Relaxed structures from a DFT study of the (110) twin boundary in MnP-type NiSi

They can include metastable forms and reference structures, such as a clean host or a free molecule. Learned potentials proposed many of the starting structures, and made any amorphous part.

One form of the boundary (36 Ni and 36 Si atoms), relaxed in r2SCAN:
72
Lattice="5.5689 0 0 0 6.1081 0 0 0 25.0817" pbc="T T T"
Si 0.925 1.821 0.136
Si 1.843 5.496 0.573
Ni 5.226 0.111 1.029
Ni 2.439 3.239 1.062
Si 4.636 3.994 1.59
Si 3.689 1.519 1.953
Ni 0.328 2.262 2.364
Ni 3.131 5.4 2.493
Si 0.894 6.08 2.987
Si 1.834 3.692 3.296
Ni 2.398 1.433 3.892
Ni 5.242 4.33 3.922
Si 4.547 2.152 4.255
Si 3.747 5.849 4.815
Ni 0.311 0.575 5.234
Ni 3.096 3.629 5.22
Si 0.963 2.795 5.639
Si 1.763 5.206 6.2
Ni 2.457 1.276 6.532
Ni 5.182 4.487 6.562
Si 4.619 0.638 7.159
Si 3.679 3.026 7.467
Ni 0.347 2.346 7.961
Ni 3.112 5.316 8.09
Si 0.905 4.573 8.501
Si 1.852 0.94 8.864
Ni 5.224 0.185 9.392
Ni 2.441 3.165 9.425
Si 4.628 2.442 9.881
Si 3.71 4.875 10.319
Ni 3.12 1.024 10.811
Ni 0.341 4.143 10.761
Si 0.922 0.307 11.303
Si 1.862 2.747 11.692
Ni 5.233 2.03 12.184
Ni 2.444 5.02 12.234
Si 4.644 4.287 12.676
Si 3.726 0.612 13.114
Ni 3.13 2.869 13.603
Ni 0.343 5.997 13.57
Si 0.933 2.114 14.131
Si 1.88 4.589 14.493
Ni 5.241 3.846 14.905
Ni 2.438 0.708 15.034
Si 4.675 0.028 15.528
Si 3.735 2.416 15.836
Ni 3.171 4.675 16.433
Ni 0.327 1.778 16.463
Si 1.022 3.957 16.795
Si 1.822 0.259 17.356
Ni 2.473 2.479 17.761
Ni 5.258 5.533 17.775
Si 4.606 3.313 18.18
Si 3.806 0.902 18.74
Ni 0.387 1.621 19.103
Ni 3.112 4.832 19.073
Si 0.95 5.47 19.699
Si 1.89 3.082 20.008
Ni 5.222 3.762 20.502
Ni 2.457 0.792 20.631
Si 4.664 1.535 21.042
Si 3.717 5.168 21.405
Ni 0.345 5.923 21.933
Ni 3.128 2.943 21.966
Si 0.941 3.666 22.422
Si 1.859 1.233 22.859
Ni 5.228 1.966 23.302
Ni 2.448 5.084 23.352
Si 4.647 5.801 23.844
Si 3.707 3.361 24.233
Ni 0.336 4.079 24.725
Ni 3.125 1.089 24.775

The boundary's supercell (72 Ni and 72 Si atoms), relaxed in r2SCAN:
144
Lattice="5.5689 6.1081 0 -5.5689 6.1081 0 0 0 25.0817" pbc="T T T"
Si 0.932 1.827 0.132
Si 0.931 7.935 0.132
Si -3.727 5.504 0.571
Si 1.842 5.503 0.57
Ni -0.341 6.23 1.027
Ni 5.227 6.231 1.026
Ni 2.443 3.25 1.059
Ni 2.443 9.359 1.059
Si -0.932 4.008 1.587
Si -0.931 10.116 1.588
Si -1.873 7.643 1.95
Si 3.695 7.643 1.95
Ni 0.332 2.28 2.356
Ni 0.333 8.387 2.357
Ni -2.436 5.417 2.487
Ni 3.133 5.415 2.487
Si -4.671 6.1 2.987
Si 0.899 6.1 2.986
Si 1.836 3.709 3.293
Si 1.836 9.818 3.293
Ni -0.324 4.351 3.918
Ni -3.164 7.562 3.885
Ni 2.405 7.562 3.886
Ni -0.322 10.457 3.92
Si -1.016 2.174 4.25
Si -1.017 8.281 4.25
Si -1.819 5.87 4.811
Si 3.751 5.869 4.81
Ni 0.313 0.598 5.234
Ni -2.471 3.651 5.217
Ni 3.098 3.651 5.218
Ni 0.313 6.705 5.233
Si 0.966 2.817 5.64
Si 0.965 8.925 5.64
Si -3.802 5.228 6.201
Si 1.768 5.228 6.201
Ni -3.108 7.404 6.532
Ni 2.461 7.405 6.531
Ni -0.381 4.509 6.565
Ni -0.381 10.618 6.565
Si -0.949 6.765 7.158
Si 4.618 6.766 7.158
Si -1.888 3.048 7.464
Si -1.889 9.156 7.464
Ni 0.345 2.365 7.963
Ni 0.345 8.474 7.964
Ni -2.454 5.336 8.095
Ni 3.115 5.336 8.095
Si 0.908 4.592 8.5
Si 0.908 10.7 8.501
Si -3.719 7.064 8.862
Si 1.85 7.065 8.862
Ni 2.439 3.18 9.424
Ni -0.345 6.308 9.393
Ni 5.224 6.308 9.392
Ni 2.44 9.287 9.424
Si -0.946 2.453 9.879
Si -0.947 8.561 9.88
Si -1.856 4.884 10.319
Si 3.713 4.884 10.319
Ni 0.339 4.149 10.758
Ni -2.449 7.139 10.806
Ni 3.12 7.139 10.806
Ni 0.339 10.258 10.758
Si -4.645 6.419 11.303
Si 0.924 6.419 11.303
Si 1.857 2.747 11.689
Si 1.857 8.855 11.688
Ni -0.339 2.026 12.184
Ni -3.127 5.016 12.233
Ni 2.441 5.016 12.233
Ni -0.339 8.135 12.184
Si -0.931 4.281 12.673
Si -0.932 10.389 12.673
Si -1.842 6.713 13.111
Si 3.727 6.713 13.111
Ni -2.443 2.858 13.6
Ni -5.227 5.985 13.567
Ni 0.341 5.986 13.567
Ni -2.443 8.966 13.6
Si 0.931 2.1 14.129
Si 0.932 8.208 14.128
Si -3.695 4.574 14.491
Si 1.873 4.574 14.491
Ni -0.333 3.83 14.898
Ni -0.332 9.936 14.897
Ni -3.133 6.801 15.028
Ni 2.436 6.799 15.028
Si -0.899 6.116 15.527
Si 4.671 6.116 15.528
Si -1.836 2.399 15.833
Si -1.836 8.507 15.834
Ni -2.405 4.654 16.427
Ni 3.164 4.654 16.426
Ni 0.322 1.759 16.461
Ni 0.324 7.865 16.458
Si 1.017 3.935 16.791
Si 1.016 10.043 16.791
Si -3.751 6.347 17.351
Si 1.819 6.346 17.352
Ni -0.313 5.512 17.774
Ni -3.098 8.566 17.758
Ni 2.471 8.566 17.758
Ni -0.313 11.619 17.775
Si -0.965 3.291 18.181
Si -0.966 9.4 18.181
Si -1.768 6.988 18.742
Si 3.802 6.989 18.742
Ni 0.381 1.598 19.106
Ni -2.461 4.811 19.072
Ni 3.108 4.812 19.072
Ni 0.381 7.707 19.105
Si -4.618 5.451 19.699
Si 0.949 5.451 19.699
Si 1.889 3.061 20.005
Si 1.888 9.168 20.005
Ni -0.345 3.743 20.504
Ni -0.345 9.852 20.503
Ni -3.115 6.88 20.636
Ni 2.454 6.88 20.636
Si -0.908 1.517 21.041
Si -0.908 7.624 21.041
Si -1.85 5.151 21.403
Si 3.719 5.152 21.403
Ni -5.224 5.909 21.933
Ni 0.345 5.908 21.933
Ni -2.44 2.929 21.965
Ni -2.439 9.036 21.965
Si 0.947 3.655 22.421
Si 0.946 9.764 22.42
Si -3.713 7.332 22.86
Si 1.856 7.332 22.86
Ni -0.339 1.958 23.299
Ni -3.12 5.077 23.347
Ni 2.449 5.078 23.347
Ni -0.339 8.067 23.298
Si -0.924 5.798 23.844
Si 4.645 5.798 23.844
Si -1.857 3.361 24.229
Si -1.857 9.469 24.23
Ni 0.339 4.081 24.724
Ni 0.339 10.19 24.725
Ni -2.441 7.2 24.774
Ni 3.127 7.2 24.774

The cleaved cell (36 Ni and 36 Si atoms), relaxed in r2SCAN:
72
Lattice="5.5689 0 0 0 6.1081 0 0 0 38.0817" pbc="T T F"
Si 3.886 5.737 6.983
Ni 0.266 0.686 7.376
Ni 3.101 3.647 7.434
Si 0.969 2.804 7.581
Si 1.712 5.238 8.035
Ni 2.47 1.267 8.511
Ni 5.22 4.469 8.565
Si 4.601 0.651 9.181
Si 3.709 2.987 9.469
Ni 0.359 2.317 9.956
Ni 3.116 5.262 9.967
Si 0.936 4.553 10.464
Si 1.885 0.901 10.827
Ni 5.236 0.147 11.359
Ni 2.448 3.145 11.407
Si 4.64 2.407 11.869
Si 3.712 4.858 12.251
Ni 0.347 4.115 12.738
Ni 3.13 0.999 12.806
Si 0.943 0.271 13.258
Si 1.853 2.708 13.665
Ni 5.239 1.984 14.151
Ni 2.453 4.967 14.185
Si 4.643 4.24 14.636
Si 3.734 0.557 15.082
Ni 0.352 5.942 15.522
Ni 3.138 2.816 15.56
Si 0.944 2.061 16.091
Si 1.889 4.537 16.449
Ni 5.25 3.793 16.863
Ni 2.446 0.655 16.999
Si 4.681 6.077 17.482
Si 3.748 2.359 17.789
Ni 0.339 1.717 18.414
Ni 3.183 4.613 18.391
Si 1.032 3.9 18.75
Si 1.832 0.197 19.318
Ni 2.48 2.419 19.707
Ni 5.265 5.476 19.73
Si 4.609 3.261 20.126
Si 3.815 0.854 20.7
Ni 0.395 1.574 21.043
Ni 3.117 4.786 21.018
Si 0.962 5.431 21.657
Si 1.896 3.034 21.952
Ni 5.224 3.728 22.439
Ni 2.462 0.755 22.594
Si 4.674 1.499 22.987
Si 3.729 5.133 23.346
Ni 3.13 2.904 23.914
Ni 0.351 5.887 23.886
Si 0.95 3.632 24.348
Si 1.848 1.208 24.823
Ni 5.234 1.936 25.239
Ni 2.456 5.064 25.272
Si 4.643 5.8 25.805
Si 3.707 3.341 26.166
Ni 0.348 4.077 26.598
Ni 3.132 1.092 26.711
Si 0.908 1.816 27.201
Si 1.839 5.489 27.562
Ni 5.251 0.085 28.095
Ni 2.434 3.243 28.079
Si 4.592 3.98 28.472
Si 3.77 1.524 28.998
Ni 0.306 2.353 29.385
Ni 3.136 5.452 29.39
Si 1.062 0.191 29.999
Si 1.747 3.911 30.352
Ni 5.27 4.685 30.487
Ni 2.364 1.803 30.634
Si 4.052 3.05 31.099

The cleaved cell (36 Ni and 36 Si atoms), relaxed in r2SCAN:
72
Lattice="5.5689 0 0 0 6.1081 0 0 0 38.0817" pbc="T T F"
Si 1.741 5.309 7
Si 4.558 2.089 7.49
Ni 5.492 4.116 7.545
Ni 2.483 1.277 7.557
Si 3.946 5.72 7.92
Ni 3.088 3.64 8.505
Ni 0.334 0.471 8.579
Si 0.977 2.687 8.99
Si 1.819 5.186 9.566
Ni 2.423 1.312 10.044
Ni 5.217 4.505 9.996
Si 4.612 0.659 10.48
Si 3.68 3.07 10.806
Ni 0.327 2.36 11.331
Ni 3.121 5.331 11.444
Si 0.91 4.592 11.887
Si 1.835 0.951 12.269
Ni 5.221 0.205 12.756
Ni 2.443 3.189 12.787
Si 4.629 2.455 13.255
Si 3.71 4.896 13.678
Ni 0.335 4.16 14.138
Ni 3.118 1.047 14.192
Si 0.919 0.32 14.671
Si 1.847 2.756 15.058
Ni 5.225 2.034 15.56
Ni 2.436 5.017 15.592
Si 4.628 4.291 16.04
Si 3.719 0.609 16.485
Ni 0.336 5.992 16.935
Ni 3.122 2.866 16.967
Si 0.928 2.108 17.498
Si 1.874 4.586 17.853
Ni 5.235 3.84 18.266
Ni 2.431 0.704 18.406
Si 4.665 0.017 18.89
Si 3.733 2.408 19.196
Ni 0.321 1.766 19.822
Ni 3.164 4.662 19.79
Si 1.017 3.945 20.154
Si 1.813 0.241 20.722
Ni 2.465 2.462 21.112
Ni 5.249 5.518 21.135
Si 4.598 3.297 21.537
Si 3.796 0.89 22.105
Ni 3.107 4.821 22.43
Ni 0.378 1.607 22.459
Si 0.951 5.46 23.059
Si 1.884 3.069 23.358
Ni 5.215 3.755 23.851
Ni 2.449 0.788 24.004
Si 4.652 1.531 24.395
Si 3.725 5.166 24.757
Ni 3.118 2.943 25.319
Ni 0.335 5.925 25.281
Si 0.928 3.668 25.773
Si 1.84 1.246 26.223
Ni 5.22 1.971 26.642
Ni 2.44 5.087 26.67
Si 4.653 5.829 27.24
Si 3.696 3.375 27.587
Ni 3.129 1.128 28.12
Ni 0.317 4.073 28.07
Si 0.903 1.806 28.597
Si 1.795 5.564 28.863
Ni 5.239 0.084 29.546
Ni 2.421 3.284 29.494
Si 4.486 4.057 30.014
Si 3.743 1.622 30.478
Ni 0.303 2.468 30.634
Ni 3.034 5.614 30.665
Si 1.095 4.55 31.082
